Relaxed point defects in LuYO4 (Cm)

Each is one defect in a periodic cell, named by the atoms that it adds and removes. Nearby atoms may have rearranged, and its site needn't be the most stable one. Unless it was free, the lattice is the bulk crystal's, which may come from another functional.

One Lu vacancy (Lu10O44Y11, charge -3), relaxed in r2SCAN:
65
Lattice="-0.6314 -7.2992 6.0705 -7.4013 0 6.0824 -2.7535 -9.1239 -6.0645" pbc="T T T"
O -2.74 -9.133 -3.6
Y -3.952 -10.929 -3.36
Y -3.937 -7.337 -3.368
O -4.698 -9.127 -1.963
O -1.338 -3.656 -1.925
O -2.639 -10.979 -1.298
O -6.033 -9.128 -1.307
O -2.638 -7.27 -1.3
Lu -3.371 -12.814 -0.007
Lu -6.786 -10.942 0.015
Lu -3.388 -9.14 -0.043
Lu -6.762 -7.326 0.036
Lu -3.379 -5.464 -0.007
O -4.758 -14.326 0.543
O -4.606 -10.958 0.454
O -4.568 -7.304 0.48
O -1.226 -5.484 0.483
O -1.388 -2.102 0.542
O -7.737 -9.126 0.577
O -3.4 -9.178 2.211
O -3.406 -5.415 2.221
O -6.797 -14.645 2.287
O -3.32 -12.762 2.27
O -6.755 -11.008 2.291
O -6.712 -7.25 2.302
O -3.437 -1.785 2.266
Y -4.606 -10.979 2.745
Y -7.999 -9.126 2.734
Y -7.967 -12.806 2.808
Y -4.528 -7.296 2.797
Y -7.946 -5.463 2.794
Y -1.219 -5.47 2.83
Y -4.615 -3.614 2.766
O -2.167 -7.29 3.901
O -5.315 -12.797 4.126
O -5.34 -9.141 4.109
O -5.342 -5.442 4.124
O -1.964 -3.622 4.116
O -5.339 -1.856 4.136
O -8.698 -14.568 4.163
O -8.697 -10.971 4.153
O -8.695 -7.274 4.154
O -10.058 -14.473 4.725
O -3.337 -10.978 4.71
O -3.326 -3.633 4.698
O -6.693 -1.989 4.705
O -6.646 -12.781 4.783
O -6.678 -9.123 4.754
O -3.344 -7.295 4.792
O -6.673 -5.469 4.782
Lu -7.41 -10.946 6.065
Lu -4.03 -9.123 6.077
Lu -7.408 -7.294 6.081
Lu -4.023 -5.456 6.087
Lu -7.401 -3.625 6.101
O -5.257 -10.94 6.527
O -8.629 -9.117 6.548
O -8.58 -12.772 6.571
O -5.27 -7.293 6.563
O -5.222 -3.654 6.575
O -7.411 -10.923 8.301
O -7.426 -7.296 8.323
O -7.355 -3.668 8.354
Y -8.633 -9.099 8.91
Y -5.271 -7.294 8.896

One Lu vacancy (Lu10O44Y11, charge -2, atomic moments summing to 0.9 μB), loosely relaxed in r2SCAN:
65
Lattice="-0.6314 -7.2992 6.0705 -7.4013 0 6.0824 -2.7535 -9.1239 -6.0645" pbc="T T T"
O -2.757 -9.126 -3.597
Y -3.945 -10.927 -3.352
Y -3.95 -7.331 -3.363
O -4.723 -9.125 -1.964
O -1.327 -3.642 -1.931
O -2.647 -10.979 -1.295
O -6.053 -9.125 -1.299
O -2.643 -7.271 -1.305
Lu -3.385 -9.135 -0.051
Lu -3.386 -12.783 0.022
Lu -6.772 -10.935 0.043
Lu -3.382 -5.472 -0.018
Lu -6.754 -7.323 0.056
O -4.762 -14.319 0.54
O -4.602 -10.944 0.469
O -4.574 -7.306 0.484
O -1.224 -5.488 0.473
O -1.374 -2.099 0.544
O -7.754 -9.122 0.575
O -3.4 -9.153 2.215
O -3.403 -5.439 2.224
O -6.817 -14.638 2.288
O -3.328 -12.755 2.28
O -6.75 -10.998 2.3
O -6.727 -7.254 2.305
O -3.439 -1.799 2.265
Y -8.019 -9.129 2.741
Y -7.963 -12.787 2.803
Y -4.597 -10.97 2.763
Y -4.563 -7.299 2.786
Y -7.954 -5.456 2.798
Y -1.229 -5.472 2.782
Y -4.607 -3.638 2.756
O -2.112 -7.292 3.94
O -5.328 -12.797 4.128
O -5.33 -9.128 4.118
O -5.332 -5.453 4.125
O -1.964 -3.635 4.112
O -8.73 -14.58 4.196
O -8.707 -10.971 4.154
O -8.701 -7.272 4.153
O -5.343 -1.857 4.171
O -10.069 -14.457 4.697
O -3.316 -10.976 4.719
O -3.315 -3.622 4.701
O -6.685 -2.003 4.668
O -6.659 -12.789 4.783
O -6.671 -9.125 4.753
O -3.286 -7.296 4.783
O -6.663 -5.472 4.782
Lu -7.41 -10.955 6.06
Lu -4.02 -9.137 6.078
Lu -7.397 -7.299 6.068
Lu -4.03 -5.447 6.087
Lu -7.404 -3.635 6.112
O -5.25 -10.951 6.524
O -8.626 -9.118 6.538
O -8.595 -12.781 6.572
O -5.249 -7.3 6.551
O -5.224 -3.641 6.572
O -7.399 -10.921 8.3
O -7.413 -7.302 8.319
O -7.355 -3.684 8.358
Y -8.642 -9.111 8.859
Y -5.253 -7.301 8.869

One Y vacancy (Lu11O44Y10, charge -3), loosely relaxed in r2SCAN:
65
Lattice="-0.6314 -7.2992 6.0705 -7.4013 0 6.0824 -2.7535 -9.1239 -6.0645" pbc="T T T"
O -2.961 -9.119 -3.908
Y -3.943 -10.914 -3.304
Y -3.935 -7.311 -3.292
O -4.705 -9.118 -1.935
O -1.328 -3.676 -1.946
O -2.689 -10.979 -1.295
O -6.048 -9.121 -1.291
O -2.67 -7.271 -1.279
Lu -3.413 -12.745 -0.01
Lu -3.363 -9.127 -0.027
Lu -3.384 -5.512 0.02
Lu -6.805 -10.909 0.065
Lu -10.13 -9.119 0.052
Lu -6.799 -7.324 0.059
O -8.003 -9.12 0.26
O -4.623 -14.548 0.444
O -1.252 -1.876 0.432
O -4.597 -10.906 0.452
O -4.578 -7.337 0.47
O -1.224 -5.495 0.499
O -4.587 -3.696 0.506
O -3.412 -12.758 2.231
O -6.658 -11.146 2.194
O -3.367 -9.133 2.247
O -6.646 -7.098 2.193
O -6.774 -3.662 2.246
O -6.765 -14.582 2.277
O -3.374 -5.497 2.274
O -3.409 -1.823 2.256
Y -7.997 -12.707 2.791
Y -4.63 -10.948 2.778
Y -4.625 -7.321 2.787
Y -7.999 -5.539 2.762
Y -1.208 -5.484 2.783
Y -4.61 -3.673 2.785
O -8.755 -14.557 4.114
O -1.95 -7.307 4.143
O -1.986 -3.645 4.114
O -5.368 -1.861 4.108
O -5.317 -12.782 4.191
O -8.742 -11.038 4.189
O -5.297 -9.13 4.169
O -8.728 -7.187 4.201
O -5.305 -5.466 4.181
O -10.09 -14.57 4.763
O -6.676 -12.792 4.786
O -3.294 -10.985 4.776
O -3.288 -7.291 4.789
O -6.671 -5.488 4.755
O -3.318 -3.634 4.771
O -6.703 -1.861 4.758
O -6.549 -9.139 4.949
Lu -7.411 -10.953 6.029
Lu -7.398 -7.336 6.027
Lu -4.051 -9.131 6.074
Lu -4.016 -5.451 6.104
Lu -7.431 -3.676 6.07
O -8.675 -12.773 6.532
O -5.29 -3.66 6.525
O -8.616 -9.134 6.57
O -5.221 -7.262 6.58
O -7.399 -7.317 8.329
O -7.434 -3.653 8.311
Y -8.617 -9.145 8.858
Y -5.231 -7.277 8.886

One Y vacancy (Lu11O44Y10, charge -2, atomic moments summing to 0.9 μB), loosely relaxed in r2SCAN:
65
Lattice="-0.6314 -7.2992 6.0705 -7.4013 0 6.0824 -2.7535 -9.1239 -6.0645" pbc="T T T"
O -2.943 -9.12 -3.909
Y -3.948 -10.917 -3.323
Y -3.95 -7.321 -3.318
O -4.685 -9.121 -1.94
O -1.344 -3.673 -1.945
O -2.653 -10.968 -1.321
O -6.022 -9.125 -1.288
O -2.656 -7.272 -1.306
Lu -3.415 -12.76 -0.012
Lu -10.115 -9.121 0.046
Lu -3.376 -9.126 -0.006
Lu -3.395 -5.488 0.022
Lu -6.795 -10.915 0.06
Lu -6.796 -7.329 0.052
O -7.986 -9.124 0.253
O -4.627 -14.556 0.435
O -4.576 -10.915 0.448
O -1.248 -1.87 0.431
O -4.566 -7.326 0.465
O -1.234 -5.496 0.499
O -4.6 -3.672 0.501
O -3.406 -12.778 2.23
O -6.646 -11.155 2.191
O -6.65 -7.101 2.188
O -6.776 -14.596 2.262
O -3.383 -9.128 2.256
O -3.386 -5.481 2.271
O -6.778 -3.664 2.26
O -3.401 -1.818 2.252
Y -7.984 -12.725 2.766
Y -4.614 -10.965 2.769
Y -4.624 -7.306 2.777
Y -7.995 -5.534 2.757
Y -1.215 -5.468 2.793
Y -4.608 -3.658 2.797
O -8.747 -14.554 4.116
O -1.966 -7.306 4.145
O -1.976 -3.634 4.117
O -5.367 -1.86 4.114
O -5.322 -12.792 4.185
O -8.719 -11.039 4.218
O -5.362 -9.132 4.164
O -8.722 -7.19 4.236
O -5.324 -5.466 4.175
O -10.082 -14.572 4.763
O -6.671 -12.784 4.788
O -3.309 -10.968 4.777
O -3.305 -7.307 4.783
O -6.68 -5.496 4.765
O -3.307 -3.634 4.771
O -6.701 -1.86 4.76
O -6.584 -9.139 4.92
Lu -7.413 -10.965 6.076
Lu -4.028 -9.129 6.089
Lu -7.397 -7.316 6.078
Lu -4.024 -5.46 6.087
Lu -7.429 -3.671 6.067
O -8.672 -12.765 6.531
O -5.285 -3.667 6.517
O -8.619 -9.129 6.576
O -5.232 -7.285 6.577
O -7.409 -7.308 8.343
O -7.422 -3.649 8.31
Y -8.627 -9.143 8.874
Y -5.237 -7.285 8.898

One O vacancy (Lu11O43Y11, charge +2), relaxed in r2SCAN:
65
Lattice="-0.6314 -7.2992 6.0705 -7.4013 0 6.0824 -2.7535 -9.1239 -6.0645" pbc="T T T"
Y -4.043 -11.098 -3.174
Y -4.061 -7.158 -3.176
O -4.645 -9.121 -1.993
O -1.325 -3.613 -1.932
O -5.995 -9.133 -1.359
O -2.675 -10.949 -1.297
O -2.673 -7.321 -1.322
Lu -3.381 -12.821 0.042
Lu -6.764 -10.972 0.012
Lu -3.394 -9.121 0.004
Lu -6.772 -7.287 0.003
Lu -3.395 -5.441 0.005
O -4.603 -7.279 0.437
O -1.228 -5.481 0.432
O -4.588 -10.969 0.453
O -4.625 -3.633 0.487
O -8.094 -9.125 0.604
O -1.131 -1.675 0.643
O -4.505 -14.752 0.656
O -6.714 -10.984 2.242
O -3.394 -9.107 2.234
O -6.709 -7.249 2.24
O -3.385 -5.443 2.236
O -6.791 -3.667 2.241
O -6.783 -14.556 2.275
O -3.398 -12.752 2.28
O -3.385 -1.863 2.276
Y -1.219 -5.503 2.72
Y -8.028 -12.754 2.779
Y -4.548 -10.925 2.784
Y -4.545 -7.258 2.773
Y -7.991 -5.48 2.801
Y -4.636 -3.664 2.795
Y -7.657 -9.115 2.854
O -8.863 -10.804 3.935
O -8.821 -7.423 3.969
O -8.713 -14.615 4.142
O -5.39 -9.1 4.088
O -1.98 -7.311 4.051
O -5.321 -1.804 4.147
O -5.371 -12.695 4.16
O -5.34 -5.483 4.171
O -1.95 -3.747 4.181
O -10.068 -14.582 4.729
O -6.68 -1.857 4.723
O -6.72 -12.748 4.762
O -3.278 -10.897 4.814
O -3.271 -7.304 4.786
O -6.693 -5.485 4.778
O -3.287 -3.692 4.809
O -6.646 -9.123 4.885
Lu -7.424 -10.955 6.088
Lu -4.016 -9.109 6.108
Lu -7.413 -7.294 6.075
Lu -4.007 -5.49 6.102
Lu -7.403 -3.636 6.078
O -8.64 -12.788 6.549
O -8.631 -9.126 6.528
O -5.222 -7.292 6.557
O -5.249 -3.65 6.55
O -7.395 -7.314 8.307
O -7.437 -3.685 8.32
Y -8.622 -9.14 8.808
Y -5.229 -7.298 8.836
Lu -8.026 -7.31 11.928

One O vacancy (Lu11O43Y11, charge -2), loosely relaxed in r2SCAN:
65
Lattice="-0.6314 -7.2992 6.0705 -7.4013 0 6.0824 -2.7535 -9.1239 -6.0645" pbc="T T T"
O -2.937 -9.129 -3.803
Y -4.004 -10.995 -3.263
Y -4.01 -7.284 -3.251
O -1.344 -3.649 -1.915
O -5.53 -9.074 -1.379
O -2.744 -10.92 -1.285
O -2.749 -7.331 -1.286
Lu -3.394 -12.792 0.046
Lu -6.773 -10.893 0.005
Lu -3.576 -9.123 0.016
Lu -3.414 -5.445 0.046
Lu -6.696 -7.371 0.054
O -4.641 -11.021 0.542
O -7.924 -9.115 0.503
O -1.24 -5.489 0.461
O -1.282 -1.95 0.536
O -4.66 -14.475 0.555
O -4.549 -7.24 0.632
O -3.451 -9.221 2.221
O -6.805 -14.563 2.317
O -3.386 -12.792 2.313
O -6.804 -10.936 2.302
O -6.755 -7.313 2.312
O -3.388 -5.343 2.257
O -6.794 -3.686 2.267
O -3.412 -1.822 2.323
Y -8.062 -9.098 2.72
Y -8.018 -12.744 2.818
Y -4.637 -10.964 2.83
Y -7.968 -5.512 2.808
Y -1.202 -5.526 2.752
Y -4.651 -3.639 2.809
Y -4.281 -7.29 3.006
O -2.04 -7.309 3.558
O -8.813 -7.336 4.139
O -8.762 -14.608 4.213
O -5.377 -12.771 4.186
O -8.804 -10.904 4.15
O -5.323 -9.113 4.192
O -5.329 -5.475 4.175
O -1.972 -3.671 4.182
O -5.388 -1.794 4.192
O -6.7 -9.127 4.749
O -10.127 -14.629 4.806
O -6.725 -12.787 4.805
O -3.323 -10.942 4.791
O -6.678 -5.492 4.8
O -3.335 -3.65 4.775
O -6.752 -1.801 4.783
O -3.293 -7.284 5.443
Lu -1.182 -7.3 5.807
Lu -7.459 -10.951 6.092
Lu -7.437 -7.329 6.102
Lu -7.42 -3.644 6.096
Lu -4.098 -9.084 6.163
Lu -4.09 -5.479 6.159
O -8.701 -9.139 6.537
O -8.628 -12.809 6.569
O -5.324 -10.957 6.575
O -5.28 -3.569 6.586
O -5.391 -7.289 6.702
O -7.32 -7.327 8.296
O -7.399 -3.631 8.358
Y -8.649 -9.1 8.808
Y -5.218 -7.282 8.957

One O vacancy (Lu11O43Y11, charge -4), loosely relaxed in r2SCAN:
65
Lattice="-0.6314 -7.2992 6.0705 -7.4013 0 6.0824 -2.7535 -9.1239 -6.0645" pbc="T T T"
O -2.717 -9.108 -3.803
Y -3.946 -10.924 -3.183
Y -3.918 -7.263 -3.194
O -4.817 -9.107 -2.016
O -1.332 -3.67 -1.883
O -2.943 -10.974 -1.261
O -6.132 -9.145 -1.348
O -2.939 -7.278 -1.243
Lu -3.308 -9.132 -0.128
Lu -3.461 -5.628 -0.054
Lu -3.412 -16.383 0.048
Lu -3.417 -12.65 -0.024
Lu -6.77 -10.95 -0.042
Lu -6.775 -7.355 -0.018
O -8.02 -9.141 0.437
O -4.644 -14.575 0.486
O -1.25 -5.441 0.506
O -1.262 -1.788 0.468
O -4.679 -10.893 0.55
O -4.674 -7.435 0.579
O -6.691 -10.984 2.046
O -6.691 -7.231 2.07
O -3.247 -9.138 2.184
O -3.414 -5.516 2.241
O -3.436 -1.843 2.232
O -6.793 -14.57 2.281
O -3.368 -12.744 2.276
O -6.793 -3.733 2.337
Y -4.622 -3.691 2.744
Y -4.616 -10.846 2.791
Y -7.809 -9.128 2.828
Y -4.632 -7.412 2.809
Y -1.244 -5.468 2.787
Y -7.935 -12.622 2.885
Y -7.978 -5.618 2.893
O -5.392 -9.126 4.048
O -8.773 -14.568 4.113
O -5.395 -12.688 4.073
O -8.007 -10.811 4.1
O -8.013 -7.451 4.103
O -2.037 -3.714 4.098
O -5.404 -1.837 4.076
O -1.966 -7.294 4.156
O -5.342 -5.472 4.169
O -10.106 -14.57 4.78
O -3.314 -10.994 4.813
O -3.308 -7.27 4.799
O -3.359 -3.68 4.759
O -6.708 -1.811 4.796
O -6.627 -12.926 4.857
O -6.643 -5.318 4.862
Lu -4.111 -9.149 5.975
Lu -7.489 -11.061 6.069
Lu -7.473 -7.214 6.052
Lu -4.046 -5.453 6.121
Lu -7.424 -3.594 6.13
O -5.32 -10.951 6.536
O -5.291 -7.301 6.543
O -8.668 -12.816 6.558
O -8.463 -9.135 6.566
O -5.264 -3.627 6.564
O -7.428 -7.273 8.393
O -7.397 -3.62 8.356
Y -5.248 -7.279 8.831
Y -8.568 -9.165 8.856

One O vacancy (Lu11O43Y11, charge -1, atomic moments summing to 0.9 μB), relaxed in r2SCAN:
65
Lattice="-0.6314 -7.2992 6.0705 -7.4013 0 6.0824 -2.7535 -9.1239 -6.0645" pbc="T T T"
O -2.904 -9.13 -3.754
Y -3.98 -11.017 -3.289
Y -3.989 -7.255 -3.278
O -1.356 -3.651 -1.92
O -2.766 -10.905 -1.281
O -5.714 -9.111 -1.262
O -2.773 -7.335 -1.28
Lu -3.392 -12.778 0.032
Lu -6.752 -10.869 -0.017
Lu -6.735 -7.38 -0.003
Lu -3.557 -9.112 0.055
Lu -3.42 -5.454 0.056
O -4.62 -14.57 0.504
O -8.085 -9.118 0.504
O -1.258 -5.498 0.494
O -1.239 -1.867 0.492
O -4.622 -11 0.557
O -4.613 -7.237 0.578
O -6.764 -14.586 2.285
O -3.399 -12.784 2.291
O -6.809 -10.915 2.274
O -3.46 -9.131 2.274
O -6.787 -7.332 2.298
O -3.405 -5.431 2.296
O -6.803 -3.649 2.278
O -3.372 -1.816 2.285
Y -7.993 -12.754 2.789
Y -4.641 -10.948 2.829
Y -8.071 -9.118 2.784
Y -7.988 -5.489 2.803
Y -1.225 -5.531 2.814
Y -4.633 -3.634 2.8
Y -4.579 -7.281 2.918
O -1.743 -7.307 4.005
O -8.708 -14.581 4.169
O -5.378 -12.756 4.172
O -8.825 -10.925 4.155
O -5.405 -9.164 4.181
O -8.832 -7.325 4.155
O -5.405 -5.418 4.153
O -1.966 -3.669 4.167
O -5.328 -1.822 4.168
O -10.047 -14.554 4.8
O -6.722 -12.767 4.8
O -3.324 -10.944 4.796
O -6.757 -9.141 4.782
O -6.734 -5.492 4.805
O -3.314 -3.645 4.786
O -6.671 -1.881 4.788
O -3.549 -7.292 4.96
Lu -0.748 -7.308 5.995
Lu -7.465 -10.943 6.112
Lu -4.052 -9.085 6.095
Lu -7.443 -7.327 6.12
Lu -4.049 -5.487 6.091
Lu -7.413 -3.667 6.094
O -8.635 -12.788 6.579
O -5.294 -10.936 6.578
O -8.718 -9.126 6.577
O -5.255 -3.627 6.57
O -5.32 -7.295 6.669
O -7.348 -7.323 8.31
O -7.407 -3.662 8.344
Y -8.66 -9.094 8.881
Y -5.194 -7.291 8.949

One O vacancy (Lu11O43Y11, charge -3, atomic moments summing to 0.9 μB), loosely relaxed in r2SCAN:
65
Lattice="-0.6314 -7.2992 6.0705 -7.4013 0 6.0824 -2.7535 -9.1239 -6.0645" pbc="T T T"
O -2.961 -9.127 -3.762
Y -3.953 -7.209 -3.262
Y -3.925 -11.092 -3.208
O -1.324 -3.642 -1.908
O -2.765 -7.331 -1.267
O -3.041 -10.869 -1.19
O -5.755 -9.1 -1.181
Lu -3.383 -12.715 0.012
Lu -6.8 -10.882 -0.003
Lu -3.632 -9.164 -0.006
Lu -6.759 -7.397 0.039
Lu -3.426 -5.404 0.02
O -1.247 -5.505 0.45
O -8.111 -9.128 0.547
O -4.571 -14.408 0.612
O -4.736 -11.073 0.599
O -4.595 -7.207 0.574
O -1.173 -2.012 0.595
O -3.508 -9.265 2.147
O -6.772 -10.899 2.239
O -3.445 -5.271 2.184
O -6.815 -3.676 2.249
O -6.741 -14.591 2.338
O -3.35 -12.722 2.338
O -6.773 -7.337 2.281
O -3.361 -1.805 2.343
Y -7.987 -12.741 2.824
Y -4.659 -10.944 2.835
Y -8.076 -9.14 2.797
Y -4.394 -7.27 2.827
Y -1.268 -5.578 2.758
Y -7.958 -5.503 2.789
Y -4.673 -3.6 2.774
O -2.284 -7.322 3.335
O -8.562 -10.948 4.013
O -8.832 -7.329 4.146
O -8.77 -14.632 4.217
O -5.381 -12.762 4.172
O -5.269 -9.035 4.203
O -5.301 -5.503 4.169
O -2 -3.761 4.16
O -5.408 -1.783 4.176
O -6.651 -9.047 4.742
O -10.144 -14.647 4.792
O -6.708 -12.838 4.827
O -3.302 -10.908 4.8
O -6.663 -5.529 4.77
O -3.356 -3.677 4.758
O -6.773 -1.791 4.772
O -3.015 -7.275 5.603
Lu -7.494 -10.931 6.011
Lu -7.423 -7.333 6.117
Lu -0.926 -7.304 6.106
Lu -7.384 -3.696 6.105
Lu -3.987 -9.033 6.164
Lu -3.993 -5.511 6.156
O -5.333 -10.885 6.526
O -8.691 -9.125 6.528
O -8.632 -12.795 6.559
O -5.258 -3.61 6.584
O -5.341 -7.275 6.674
O -7.318 -7.34 8.323
O -7.368 -3.736 8.369
Y -8.709 -9.081 8.8
Y -5.206 -7.278 8.952

One interstitial Lu atom (Lu12O44Y11, charge +3), relaxed in r2SCAN:
67
Lattice="-0.6314 -7.2992 6.0705 -7.4013 0 6.0824 -2.7535 -9.1239 -6.0645" pbc="T T T"
O -2.759 -9.176 -3.81
Y -4.05 -10.925 -3.25
Y -3.942 -7.295 -3.251
O -4.714 -9.123 -1.902
O -1.218 -3.825 -1.917
O -2.622 -10.943 -1.332
O -6.048 -9.132 -1.267
O -2.586 -7.343 -1.29
Lu -3.376 -12.769 -0.029
Lu -6.767 -10.922 0.002
Lu -3.289 -9.151 -0.026
Lu -6.736 -7.328 -0.001
Lu -3.352 -5.536 0.009
Lu -10.106 -9.016 0.093
O -4.588 -14.579 0.523
O -4.58 -10.9 0.459
O -7.99 -9.121 0.486
O -4.551 -7.377 0.47
O -1.2 -5.442 0.472
O -1.564 -1.818 0.454
O -4.594 -3.776 0.554
O -3.367 -12.785 2.202
O -6.75 -10.934 2.24
O -6.742 -7.346 2.246
O -3.353 -5.518 2.246
O -6.684 -3.79 2.177
O -6.74 -14.538 2.311
O -3.095 -9.142 2.309
O -3.586 -1.809 2.47
Y -4.615 -11.038 2.678
Y -4.616 -7.273 2.689
Y -7.982 -5.539 2.717
Y -7.992 -12.736 2.794
Y -7.975 -9.147 2.8
Y -1.201 -5.409 2.761
Y -4.579 -3.787 2.907
O -5.291 -12.766 4.143
O -8.68 -10.938 4.135
O -5.02 -9.148 4.124
O -8.682 -7.325 4.098
O -2 -3.621 4.123
O -5.652 -1.819 4.091
O -8.731 -14.508 4.18
O -1.88 -7.116 4.197
O -5.299 -5.569 4.196
Lu -2.645 -9.127 4.445
O -3.263 -11.202 4.62
O -6.635 -12.847 4.735
O -3.293 -7.061 4.668
O -6.659 -5.426 4.725
O -10.071 -14.58 4.779
O -6.337 -9.134 4.849
O -3.296 -3.621 4.838
O -6.949 -1.804 4.848
Lu -7.346 -11.099 5.996
Lu -7.379 -7.179 5.991
Lu -3.98 -5.419 6.147
Lu -7.339 -3.701 6.136
O -8.419 -9.146 6.394
O -8.611 -12.822 6.514
Lu -4.51 -9.113 6.469
O -5.228 -3.621 6.553
O -5.269 -7.165 6.651
O -7.365 -7.185 8.263
O -7.424 -3.557 8.316
Y -8.136 -9.147 8.514
Y -5.248 -7.147 8.97

One interstitial Lu atom (Lu12O44Y11, charge +2, atomic moments summing to 0.9 μB), loosely relaxed in r2SCAN:
67
Lattice="-0.6314 -7.2992 6.0705 -7.4013 0 6.0824 -2.7535 -9.1239 -6.0645" pbc="T T T"
O -2.754 -9.166 -3.792
Y -4.072 -10.925 -3.309
Y -3.933 -7.281 -3.254
O -4.735 -9.131 -1.931
O -1.176 -3.824 -1.915
O -2.58 -3.941 -1.438
O -2.664 -10.959 -1.343
O -6.059 -9.139 -1.272
O -2.622 -7.334 -1.28
Lu -3.396 -12.762 -0.02
Lu -6.772 -10.917 0.026
Lu -3.31 -9.158 -0.016
Lu -6.743 -7.338 0.019
Lu -3.362 -5.546 0.023
Lu -10.093 -9.035 0.101
O -1.476 -1.811 0.421
O -4.571 -14.581 0.523
O -4.602 -10.895 0.488
O -7.98 -9.121 0.521
O -4.569 -7.388 0.492
O -1.208 -5.422 0.482
O -4.634 -3.828 0.534
O -3.371 -12.766 2.211
O -2.986 -9.14 2.242
O -6.68 -3.789 2.172
O -6.726 -14.539 2.301
O -6.756 -10.928 2.274
O -6.748 -7.349 2.276
O -3.341 -5.53 2.253
O -3.582 -1.818 2.346
Y -4.61 -10.992 2.728
Y -4.608 -7.306 2.735
Y -7.981 -5.534 2.722
Y -7.984 -12.741 2.795
Y -1.187 -5.412 2.764
Y -7.968 -9.149 2.871
Y -4.555 -3.777 2.866
O -8.72 -10.975 4.135
O -4.742 -9.137 4.073
O -8.725 -7.289 4.097
O -2.003 -3.61 4.108
O -5.574 -1.82 4.073
O -8.718 -14.528 4.176
O -5.299 -12.763 4.154
O -1.816 -7.123 4.19
O -5.288 -5.552 4.19
Lu -2.641 -9.125 4.434
O -6.648 -12.853 4.737
O -3.221 -7.016 4.666
O -6.65 -5.432 4.723
O -10.057 -14.576 4.787
O -3.299 -3.607 4.827
O -6.862 -1.804 4.845
O -6.678 -9.133 5.08
Lu -7.39 -11.108 5.993
Lu -7.411 -7.171 5.99
Lu -3.971 -5.412 6.135
Lu -7.339 -3.682 6.135
Lu -4.724 -9.12 6.294
O -8.519 -9.15 6.433
O -8.639 -12.846 6.527
O -5.288 -7.116 6.621
O -5.222 -3.619 6.561
O -7.341 -7.184 8.253
O -7.416 -3.564 8.318
Y -8.111 -9.142 8.533
Y -5.213 -7.172 8.93

One interstitial Y atom (Lu11O44Y12, charge +3), loosely relaxed in r2SCAN:
67
Lattice="-0.6314 -7.2992 6.0705 -7.4013 0 6.0824 -2.7535 -9.1239 -6.0645" pbc="T T T"
O -2.764 -9.056 -3.775
Y -4.009 -7.247 -3.295
Y -4.027 -10.787 -3.183
O -1.06 -3.67 -1.968
O -4.752 -9.021 -1.907
O -2.657 -7.363 -1.355
O -2.702 -10.945 -1.285
O -6.092 -9.097 -1.309
O -2.369 -3.65 -1.238
Lu -3.368 -5.615 -0.096
Lu -3.422 -12.738 -0.02
Lu -3.389 -9.143 -0.021
Lu -6.797 -7.288 -0.037
Lu -3.388 -16.357 0.067
Lu -6.758 -10.831 0.077
O -4.436 -3.66 0.306
O -4.632 -7.338 0.423
O -4.634 -14.562 0.471
O -4.643 -10.933 0.465
O -8.01 -9.098 0.518
O -1.247 -5.588 0.536
O -1.298 -1.675 0.566
O -6.825 -14.5 2.238
O -3.407 -12.745 2.218
O -3.399 -9.166 2.225
O -6.787 -7.304 2.187
O -3.336 -5.603 2.155
O -3.392 -1.702 2.175
O -6.814 -10.987 2.255
O -6.527 -3.661 2.278
Y -4.151 -3.663 2.421
Y -4.631 -7.357 2.692
Y -8.042 -5.56 2.658
Y -8.103 -12.74 2.82
Y -4.634 -10.964 2.776
Y -7.996 -9.108 2.808
Y -1.231 -5.608 2.889
O -8.811 -14.561 4.123
O -5.331 -12.753 4.115
O -5.336 -9.139 4.076
O -8.715 -7.28 4.134
O -2.306 -3.637 4.073
O -8.772 -10.935 4.16
O -1.953 -7.389 4.181
O -5.267 -5.671 4.156
O -5.304 -1.614 4.199
Y -6.065 -3.653 4.445
O -6.682 -5.757 4.587
O -6.672 -12.759 4.734
O -3.313 -7.242 4.706
O -6.716 -1.557 4.657
O -10.106 -14.563 4.838
O -6.642 -9.158 4.772
O -3.595 -3.623 4.838
Lu -7.341 -10.967 6.035
Lu -4.038 -8.991 5.972
Lu -7.41 -7.354 6.07
Lu -3.986 -5.522 6.126
O -8.637 -12.719 6.514
O -8.606 -9.192 6.531
O -5.257 -7.257 6.538
Lu -7.941 -3.622 6.474
O -5.617 -3.637 6.551
O -7.412 -7.336 8.306
O -7.648 -3.625 8.539
Y -8.675 -9.087 8.75
Y -5.259 -7.221 8.824

One interstitial Y atom (Lu11O44Y12, charge +2, atomic moments summing to 0.9 μB), loosely relaxed in r2SCAN:
67
Lattice="-0.6314 -7.2992 6.0705 -7.4013 0 6.0824 -2.7535 -9.1239 -6.0645" pbc="T T T"
O -2.749 -9.06 -3.788
Y -4.007 -7.263 -3.286
Y -3.99 -10.818 -3.225
O -4.738 -9.052 -1.914
O -2.715 -10.961 -1.296
O -6.076 -9.097 -1.301
O -2.672 -7.376 -1.349
O -2.711 -3.651 -1.024
Lu -3.416 -5.632 -0.097
Lu -3.423 -12.737 -0.001
Lu -3.399 -9.16 -0.008
Lu -6.82 -7.283 -0.026
Lu -3.379 -16.353 0.052
Lu -6.742 -10.848 0.093
Lu -0.746 -3.635 0.193
O -4.662 -7.366 0.435
O -4.625 -14.557 0.482
O -4.633 -10.946 0.504
O -7.996 -9.098 0.526
O -1.291 -5.639 0.51
O -1.318 -1.635 0.526
O -6.818 -14.506 2.243
O -6.798 -7.279 2.203
O -3.338 -5.608 2.15
O -6.415 -3.659 2.214
O -3.371 -1.701 2.162
O -3.411 -12.75 2.251
O -6.796 -10.974 2.281
O -3.406 -9.165 2.25
Y -4.139 -3.661 2.42
Y -4.637 -7.355 2.701
Y -8.039 -5.504 2.722
Y -8.121 -12.737 2.762
Y -7.988 -9.096 2.815
Y -1.208 -5.593 2.848
Y -4.611 -10.964 2.86
O -2.227 -3.638 4.047
O -8.809 -14.551 4.109
O -5.372 -12.792 4.116
O -8.79 -10.945 4.132
O -5.379 -9.102 4.078
O -8.726 -7.28 4.147
O -8.182 -3.653 4.055
O -1.944 -7.364 4.17
O -5.244 -5.68 4.171
O -5.25 -1.595 4.21
Y -6.044 -3.64 4.432
O -6.649 -5.771 4.633
O -6.715 -12.778 4.726
O -3.306 -7.239 4.7
O -6.657 -1.517 4.665
O -10.106 -14.549 4.824
O -6.675 -9.147 4.787
O -3.516 -3.619 4.812
Lu -7.363 -10.975 6.04
Lu -4.072 -8.974 5.966
Lu -7.419 -7.363 6.088
Lu -3.985 -5.497 6.123
O -5.161 -10.964 6.398
O -8.656 -12.714 6.548
O -5.486 -3.621 6.513
O -8.627 -9.206 6.552
O -5.264 -7.232 6.553
O -7.399 -7.347 8.315
O -7.634 -3.636 8.398
Y -8.673 -9.125 8.798
Y -5.243 -7.223 8.833
